Relaxed surfaces of SnPbCo2Ta2W2 (Pmma)

Miller indices refer to the conventional cell with roughly a = 4.5 Å, b = 4.5 Å, c = 15.3 Å. A slab's termination, or an adsorbate's site, needn't be the most stable one. Unless it was free, the lattice is the bulk crystal's, which may come from another functional.

A (001) slab (8 Co, 4 Pb, 4 Sn, 8 Ta and 8 W atoms, net moment 0.3 μB), relaxed in r2SCAN:
32
Lattice="4.4553 0 0 0 4.4572 0 0 0 42.0066" pbc="T T F"
Pb 2.228 3.343 7.456
Sn 0 1.114 8.038
Co 2.228 1.114 9.637
Co 0 3.343 9.64
Ta 0 1.114 11.018
Ta 2.228 3.343 10.971
W 2.228 1.114 12.695
W 0 3.343 12.696
W 0 1.114 14.232
W 2.228 3.343 14.232
Ta 0 3.343 15.912
Ta 2.228 1.114 15.954
Co 0 1.114 17.287
Co 2.228 3.343 17.284
Sn 0 3.343 18.907
Pb 2.228 1.114 19.467
Pb 2.228 3.343 22.54
Sn 0 1.114 23.1
Co 2.228 1.114 24.722
Co 0 3.343 24.72
Ta 0 1.114 26.094
Ta 2.228 3.343 26.052
W 2.228 1.114 27.775
W 0 3.343 27.774
W 0 1.114 29.311
W 2.228 3.343 29.311
Ta 2.228 1.114 31.036
Ta 0 3.343 30.988
Co 0 1.114 32.367
Co 2.228 3.343 32.37
Sn 0 3.343 33.969
Pb 2.228 1.114 34.55

A (001) slab (8 Co, 4 Pb, 4 Sn, 8 Ta and 8 W atoms, net moment 0.1 μB), relaxed in RPBE:
32
Lattice="4.5047 0 0 0 4.5096 0 0 0 42.1834" pbc="T T F"
Pb 2.252 3.382 7.455
Sn 0 1.127 7.98
Co 2.252 1.127 9.703
Co 0 3.382 9.705
Ta 0 1.127 11.024
Ta 2.252 3.382 10.985
W 2.252 1.127 12.73
W 0 3.382 12.731
W 0 1.127 14.266
W 2.252 3.382 14.268
Ta 2.252 1.127 16.011
Ta 0 3.382 15.971
Co 0 1.127 17.3
Co 2.252 3.382 17.305
Sn 0 3.382 19.009
Pb 2.252 1.127 19.538
Pb 2.252 3.382 22.645
Sn 0 1.127 23.174
Co 2.252 1.127 24.878
Co 0 3.382 24.883
Ta 0 1.127 26.212
Ta 2.252 3.382 26.172
W 2.252 1.127 27.915
W 0 3.382 27.917
W 0 1.127 29.452
W 2.252 3.382 29.453
Ta 2.252 1.127 31.199
Ta 0 3.382 31.159
Co 0 1.127 32.479
Co 2.252 3.382 32.48
Sn 0 3.382 34.203
Pb 2.252 1.127 34.728

A (001) slab with H added as an adsorbate (16 Co, 1 H, 8 Pb, 8 Sn, 16 Ta and 16 W atoms, net moment 4.4 μB), relaxed in RPBE with the first 32 atoms held:
65
Lattice="4.5047 4.5096 0 -4.5047 4.5096 0 0 0 42.1834" pbc="T T F"
Pb -2.252 3.382 6.205
Pb 2.252 3.382 6.205
Sn 0 1.127 6.73
Sn 0 5.637 6.73
Co 0 3.382 8.455
Co -2.252 5.637 8.453
Co 2.252 5.637 8.453
Co 0 7.892 8.455
Ta -2.252 3.382 9.735
Ta 2.252 3.382 9.735
Ta 0 1.127 9.774
Ta 0 5.637 9.774
W 0 3.382 11.481
W -2.252 5.637 11.48
W 2.252 5.637 11.48
W 0 7.892 11.481
W 0 1.127 13.016
W -2.252 3.382 13.018
W 2.252 3.382 13.018
W 0 5.637 13.016
Ta 0 3.382 14.721
Ta 0 7.892 14.721
Ta -2.252 5.637 14.761
Ta 2.252 5.637 14.761
Co 0 1.127 16.05
Co -2.252 3.382 16.055
Co 2.252 3.382 16.055
Co 0 5.637 16.05
Sn 0 3.382 17.759
Sn 0 7.892 17.759
Pb -2.252 5.637 18.288
Pb 2.252 5.637 18.288
Pb -2.183 3.385 21.389
Pb 2.317 3.385 21.39
Sn 0.065 1.128 21.925
Sn 0.065 5.642 21.925
Co 0.062 3.385 23.623
Co -2.189 5.641 23.63
Co 2.316 5.641 23.63
Co 0.062 7.895 23.627
Ta -2.189 3.386 24.917
Ta 2.315 3.386 24.917
Ta 0.063 1.131 24.959
Ta 0.063 5.64 24.959
W 0.063 3.386 26.66
W -2.189 5.64 26.662
W 2.315 5.64 26.662
W 0.063 7.895 26.663
W 0.063 1.128 28.204
W -2.193 3.386 28.205
W 2.319 3.386 28.205
W 0.063 5.644 28.204
Ta 0.063 3.386 29.873
Ta -2.189 5.641 29.939
Ta 2.315 5.641 29.939
Ta 0.063 7.895 29.935
Co 0.063 1.143 31.237
Co -2.177 3.386 31.237
Co 2.304 3.386 31.237
Co 0.063 5.629 31.237
Sn 0.063 3.386 32.801
Sn 0.063 7.895 33.002
Pb -2.189 5.641 33.408
Pb 2.316 5.64 33.408
H 0.063 3.386 34.559

A (001) slab (16 Co, 8 Pb, 8 Sn, 16 Ta and 16 W atoms, net moment 0.2 μB), relaxed in RPBE with the first 32 atoms held:
64
Lattice="4.5047 4.5096 0 -4.5047 4.5096 0 0 0 42.1834" pbc="T T F"
Pb -2.252 3.382 6.205
Pb 2.252 3.382 6.205
Sn 0 1.127 6.73
Sn 0 5.637 6.73
Co 0 3.382 8.455
Co -2.252 5.637 8.453
Co 2.252 5.637 8.453
Co 0 7.892 8.455
Ta -2.252 3.382 9.735
Ta 2.252 3.382 9.735
Ta 0 1.127 9.774
Ta 0 5.637 9.774
W 0 3.382 11.481
W -2.252 5.637 11.48
W 2.252 5.637 11.48
W 0 7.892 11.481
W 0 1.127 13.016
W -2.252 3.382 13.018
W 2.252 3.382 13.018
W 0 5.637 13.016
Ta 0 3.382 14.721
Ta 0 7.892 14.721
Ta -2.252 5.637 14.761
Ta 2.252 5.637 14.761
Co 0 1.127 16.05
Co -2.252 3.382 16.055
Co 2.252 3.382 16.055
Co 0 5.637 16.05
Sn 0 3.382 17.759
Sn 0 7.892 17.759
Pb -2.252 5.637 18.288
Pb 2.252 5.637 18.288
Pb -2.373 3.381 21.462
Pb 2.131 3.381 21.462
Sn -0.118 1.126 22.015
Sn -0.118 5.636 22.016
Co -0.115 3.381 23.718
Co -2.368 5.636 23.715
Co 2.137 5.636 23.715
Co -0.115 7.891 23.718
Ta -2.368 3.381 25.011
Ta 2.137 3.381 25.011
Ta -0.116 1.127 25.05
Ta -0.115 5.636 25.05
W -0.115 3.381 26.754
W -2.368 5.636 26.753
W 2.137 5.636 26.753
W -0.115 7.891 26.754
W -0.115 1.126 28.294
W -2.368 3.381 28.294
W 2.137 3.381 28.294
W -0.115 5.636 28.294
Ta -0.115 3.381 30.001
Ta -2.368 5.636 30.037
Ta 2.137 5.636 30.037
Ta -0.115 7.891 30.002
Co -0.115 1.128 31.317
Co -2.366 3.381 31.317
Co 2.136 3.381 31.317
Co -0.115 5.635 31.317
Sn -0.115 3.382 33.048
Sn -0.115 7.89 33.049
Pb -2.368 5.636 33.57
Pb 2.138 5.636 33.57
